Relaxed structures from a DFT study of COH adsorbed on Si-terminated TaSi2(10-12)

They can include metastable forms and reference structures, such as a clean host or a free molecule. Learned potentials proposed many of the starting structures, and made any amorphous part.

A slab (CHOSi60Ta27), relaxed in rev-vdW-DF2 with the first 45 atoms held:
90
Lattice="14.3049 0 0 -4.6427 10.6756 0 0 0 22.5" pbc="T T F"
Si 10.787 1.638 6
Si 6.519 2.264 6.038
Si -0.298 5.197 6
Si 9.74 5.822 6.038
Si 2.923 8.755 6
Si -1.344 9.381 6.038
Si 13.721 0.529 6.488
Si 2.636 4.087 6.488
Si 5.857 7.646 6.488
Ta 8.317 0.564 6.88
Si 4.068 1.101 6.86
Ta 11.538 4.123 6.88
Si 7.289 4.66 6.86
Ta 0.454 7.681 6.88
Si 10.509 8.218 6.86
Ta 0.257 3.004 7.31
Ta 3.478 6.563 7.31
Ta 6.698 10.121 7.31
Ta 1.67 0.107 7.74
Ta 4.891 3.665 7.74
Ta 8.112 7.224 7.74
Si 9.069 3.049 7.759
Si -2.015 6.607 7.759
Si 1.205 10.166 7.759
Si 12.182 1.921 8.132
Si 1.098 5.48 8.132
Si 4.319 9.038 8.132
Si 6.761 2.045 8.581
Si 2.493 2.671 8.62
Si 9.981 5.604 8.581
Si 5.714 6.229 8.62
Si -1.103 9.162 8.581
Si 8.935 9.788 8.62
Si 9.695 0.936 9.069
Si -1.389 4.494 9.069
Si 1.831 8.053 9.069
Si 0.042 1.508 9.442
Si 3.263 5.067 9.442
Si 6.483 8.625 9.442
Ta 4.291 0.971 9.461
Ta 7.512 4.53 9.461
Ta 10.733 8.088 9.461
Ta 10.536 3.411 9.891
Ta -0.548 6.97 9.891
Ta 2.672 10.528 9.891
Ta 11.952 0.511 10.3
Si 5.047 3.447 10.333
Ta 0.857 4.062 10.284
Si 8.27 6.997 10.314
Ta 4.089 7.628 10.299
Si -2.82 10.556 10.311
Si 8.19 2.307 10.689
Si 11.399 5.882 10.694
Si 0.316 9.436 10.69
Si 12.779 3.079 11.172
Si 5.956 6.027 11.212
Si 1.703 6.609 11.156
Si 4.913 10.195 11.168
Si 2.714 2.465 11.257
Si 9.145 9.57 11.252
Si 5.652 1.361 11.702
Si 8.87 4.897 11.714
Si -2.211 8.465 11.71
Ta 0.289 1.406 12.025
Ta 6.725 8.529 12.028
Ta 3.532 4.935 12.081
Si 10.4 1.924 12.209
Si -0.678 5.477 12.209
Si 2.535 9.046 12.198
Ta 3.327 0.202 12.387
Ta 9.77 7.34 12.387
Ta 6.505 3.812 12.454
Ta 7.914 0.92 12.835
Ta 11.131 4.47 12.835
Ta 0.059 8.021 12.829
Si 12.21 0.266 12.943
Si 1.114 3.837 12.919
Si 4.299 7.44 12.935
Si 7.418 6.247 13.223
Si -3.718 9.771 13.236
Si 4.083 2.508 13.339
Si 12.758 2.643 13.574
Si 8.868 3.306 13.632
Si 1.749 6.25 13.584
Si -2.211 6.864 13.617
Si 4.913 9.79 13.579
Si 1.018 10.404 13.625
C 4.828 4.212 13.769
O 4.751 4.739 15.051
H 5.624 4.638 15.477

A slab (CHOSi60Ta27), relaxed in rev-vdW-DF2 with the first 45 atoms held:
90
Lattice="14.3049 0 0 -4.6427 10.6756 0 0 0 22.5" pbc="T T F"
Si 10.787 1.638 6
Si 6.519 2.264 6.038
Si -0.298 5.197 6
Si 9.74 5.822 6.038
Si 2.923 8.755 6
Si -1.344 9.381 6.038
Si 13.721 0.529 6.488
Si 2.636 4.087 6.488
Si 5.857 7.646 6.488
Ta 8.317 0.564 6.88
Si 4.068 1.101 6.86
Ta 11.538 4.123 6.88
Si 7.289 4.66 6.86
Ta 0.454 7.681 6.88
Si 10.509 8.218 6.86
Ta 0.257 3.004 7.31
Ta 3.478 6.563 7.31
Ta 6.698 10.121 7.31
Ta 1.67 0.107 7.74
Ta 4.891 3.665 7.74
Ta 8.112 7.224 7.74
Si 9.069 3.049 7.759
Si -2.015 6.607 7.759
Si 1.205 10.166 7.759
Si 12.182 1.921 8.132
Si 1.098 5.48 8.132
Si 4.319 9.038 8.132
Si 6.761 2.045 8.581
Si 2.493 2.671 8.62
Si 9.981 5.604 8.581
Si 5.714 6.229 8.62
Si -1.103 9.162 8.581
Si 8.935 9.788 8.62
Si 9.695 0.936 9.069
Si -1.389 4.494 9.069
Si 1.831 8.053 9.069
Si 0.042 1.508 9.442
Si 3.263 5.067 9.442
Si 6.483 8.625 9.442
Ta 4.291 0.971 9.461
Ta 7.512 4.53 9.461
Ta 10.733 8.088 9.461
Ta 10.536 3.411 9.891
Ta -0.548 6.97 9.891
Ta 2.672 10.528 9.891
Ta 11.952 0.512 10.299
Si 5.043 3.439 10.311
Ta 0.868 4.069 10.3
Si 8.268 7.006 10.333
Ta 4.077 7.619 10.283
Si -2.815 10.554 10.315
Si 8.18 2.321 10.69
Si 11.411 5.867 10.69
Si 0.312 9.441 10.694
Si 12.777 3.078 11.168
Si 1.693 6.636 11.172
Si 9.176 9.583 11.21
Si 4.926 10.17 11.158
Si 2.702 2.452 11.252
Si 5.935 6.024 11.261
Si 5.65 1.348 11.709
Si 8.875 4.919 11.701
Si -2.214 8.453 11.712
Ta 0.284 1.41 12.027
Ta 3.508 4.962 12.024
Ta 6.751 8.497 12.083
Si 10.4 1.928 12.203
Si -0.686 5.484 12.209
Si 2.54 9.037 12.208
Ta 3.326 0.222 12.388
Ta 6.546 3.762 12.386
Ta 9.723 7.368 12.458
Ta 7.918 0.908 12.828
Ta 11.136 4.478 12.835
Ta 0.047 8.028 12.836
Si 12.173 0.325 12.932
Si 1.122 3.822 12.943
Si 4.327 7.384 12.917
Si 4.145 2.654 13.236
Si -3.668 9.8 13.222
Si 7.324 6.068 13.338
Si 12.779 2.674 13.58
Si 8.881 3.29 13.624
Si 1.667 6.195 13.574
Si -2.219 6.869 13.633
Si 4.93 9.788 13.58
Si 1.007 10.424 13.616
C 8.053 7.784 13.776
O 8.093 8.275 15.069
H 7.213 8.631 15.308

A slab (CHOSi60Ta27), relaxed in rev-vdW-DF2 with the first 45 atoms held:
90
Lattice="14.3049 0 0 -4.6427 10.6756 0 0 0 22.5" pbc="T T F"
Si 10.787 1.638 6
Si 6.519 2.264 6.038
Si -0.298 5.197 6
Si 9.74 5.822 6.038
Si 2.923 8.755 6
Si -1.344 9.381 6.038
Si 13.721 0.529 6.488
Si 2.636 4.087 6.488
Si 5.857 7.646 6.488
Ta 8.317 0.564 6.88
Si 4.068 1.101 6.86
Ta 11.538 4.123 6.88
Si 7.289 4.66 6.86
Ta 0.454 7.681 6.88
Si 10.509 8.218 6.86
Ta 0.257 3.004 7.31
Ta 3.478 6.563 7.31
Ta 6.698 10.121 7.31
Ta 1.67 0.107 7.74
Ta 4.891 3.665 7.74
Ta 8.112 7.224 7.74
Si 9.069 3.049 7.759
Si -2.015 6.607 7.759
Si 1.205 10.166 7.759
Si 12.182 1.921 8.132
Si 1.098 5.48 8.132
Si 4.319 9.038 8.132
Si 6.761 2.045 8.581
Si 2.493 2.671 8.62
Si 9.981 5.604 8.581
Si 5.714 6.229 8.62
Si -1.103 9.162 8.581
Si 8.935 9.788 8.62
Si 9.695 0.936 9.069
Si -1.389 4.494 9.069
Si 1.831 8.053 9.069
Si 0.042 1.508 9.442
Si 3.263 5.067 9.442
Si 6.483 8.625 9.442
Ta 4.291 0.971 9.461
Ta 7.512 4.53 9.461
Ta 10.733 8.088 9.461
Ta 10.536 3.411 9.891
Ta -0.548 6.97 9.891
Ta 2.672 10.528 9.891
Ta 11.948 0.51 10.323
Si 5.051 3.445 10.308
Ta 0.868 4.081 10.301
Si 8.267 7.009 10.315
Ta 4.07 7.633 10.295
Si -2.822 10.555 10.31
Si 8.177 2.321 10.693
Si 11.403 5.878 10.694
Si 0.313 9.437 10.692
Si 2.707 2.458 11.247
Si 12.782 3.078 11.159
Si 1.69 6.633 11.16
Si 9.158 9.57 11.241
Si 4.904 10.191 11.198
Si 5.908 6.031 11.275
Si 5.64 1.361 11.711
Si 8.857 4.923 11.714
Si -2.22 8.476 11.713
Ta 0.298 1.416 12.025
Ta 3.498 4.968 12.031
Ta 6.721 8.537 12.036
Si 10.356 1.96 12.189
Si -0.684 5.508 12.201
Si 2.477 9.043 12.158
Ta 3.322 0.224 12.386
Ta 6.541 3.791 12.38
Ta 9.778 7.334 12.388
Ta 7.895 0.922 12.841
Ta 11.13 4.489 12.844
Ta 0.042 8.037 12.838
Si 1.131 3.904 12.93
Si 4.317 7.478 12.948
Si 12.285 0.555 12.953
Si 4.139 2.666 13.241
Si -3.697 9.786 13.244
Si 7.37 6.211 13.253
Si -1.251 2.976 13.587
Si 8.855 3.332 13.636
Si 1.783 6.325 13.58
Si -2.224 6.884 13.631
Si 0.999 10.434 13.63
Si 4.955 9.819 13.659
C 6.929 9.784 13.874
O 7.417 9.468 15.143
H 7.416 8.493 15.232

A slab (CHOSi60Ta27), relaxed in rev-vdW-DF2 with the first 45 atoms held:
90
Lattice="14.3049 0 0 -4.6427 10.6756 0 0 0 22.5" pbc="T T F"
Si 10.787 1.638 6
Si 6.519 2.264 6.038
Si -0.298 5.197 6
Si 9.74 5.822 6.038
Si 2.923 8.755 6
Si -1.344 9.381 6.038
Si 13.721 0.529 6.488
Si 2.636 4.087 6.488
Si 5.857 7.646 6.488
Ta 8.317 0.564 6.88
Si 4.068 1.101 6.86
Ta 11.538 4.123 6.88
Si 7.289 4.66 6.86
Ta 0.454 7.681 6.88
Si 10.509 8.218 6.86
Ta 0.257 3.004 7.31
Ta 3.478 6.563 7.31
Ta 6.698 10.121 7.31
Ta 1.67 0.107 7.74
Ta 4.891 3.665 7.74
Ta 8.112 7.224 7.74
Si 9.069 3.049 7.759
Si -2.015 6.607 7.759
Si 1.205 10.166 7.759
Si 12.182 1.921 8.132
Si 1.098 5.48 8.132
Si 4.319 9.038 8.132
Si 6.761 2.045 8.581
Si 2.493 2.671 8.62
Si 9.981 5.604 8.581
Si 5.714 6.229 8.62
Si -1.103 9.162 8.581
Si 8.935 9.788 8.62
Si 9.695 0.936 9.069
Si -1.389 4.494 9.069
Si 1.831 8.053 9.069
Si 0.042 1.508 9.442
Si 3.263 5.067 9.442
Si 6.483 8.625 9.442
Ta 4.291 0.971 9.461
Ta 7.512 4.53 9.461
Ta 10.733 8.088 9.461
Ta 10.536 3.411 9.891
Ta -0.548 6.97 9.891
Ta 2.672 10.528 9.891
Ta 11.948 0.51 10.322
Si 5.051 3.444 10.309
Ta 0.868 4.083 10.299
Si 8.273 7.004 10.312
Ta 4.073 7.633 10.293
Si -2.82 10.557 10.309
Si 8.177 2.32 10.693
Si 11.403 5.878 10.696
Si 0.311 9.437 10.693
Si 2.704 2.459 11.25
Si 12.782 3.073 11.154
Si 1.691 6.636 11.158
Si 9.159 9.569 11.236
Si 4.905 10.188 11.216
Si 5.903 6.028 11.266
Si 5.639 1.362 11.713
Si 8.857 4.918 11.717
Si -2.23 8.479 11.724
Ta 0.298 1.414 12.027
Ta 3.497 4.969 12.029
Ta 6.724 8.534 12.022
Si 10.351 1.955 12.177
Si -0.68 5.506 12.202
Si 2.475 9.038 12.156
Ta 3.321 0.224 12.387
Ta 6.54 3.791 12.383
Ta 9.772 7.336 12.39
Ta 7.893 0.92 12.838
Ta 11.13 4.48 12.842
Ta 0.035 8.037 12.838
Si 12.289 0.534 12.942
Si 1.135 3.918 12.927
Si 4.314 7.505 12.951
Si 4.141 2.667 13.239
Si 7.356 6.216 13.238
Si -3.72 9.788 13.25
Si -1.236 2.986 13.581
Si 8.859 3.318 13.639
Si 1.819 6.366 13.58
Si -2.223 6.871 13.629
Si 0.999 10.429 13.629
Si 4.967 9.841 13.703
C 6.863 9.828 13.922
H 8.301 9.142 15.026
O 7.357 9.383 15.148
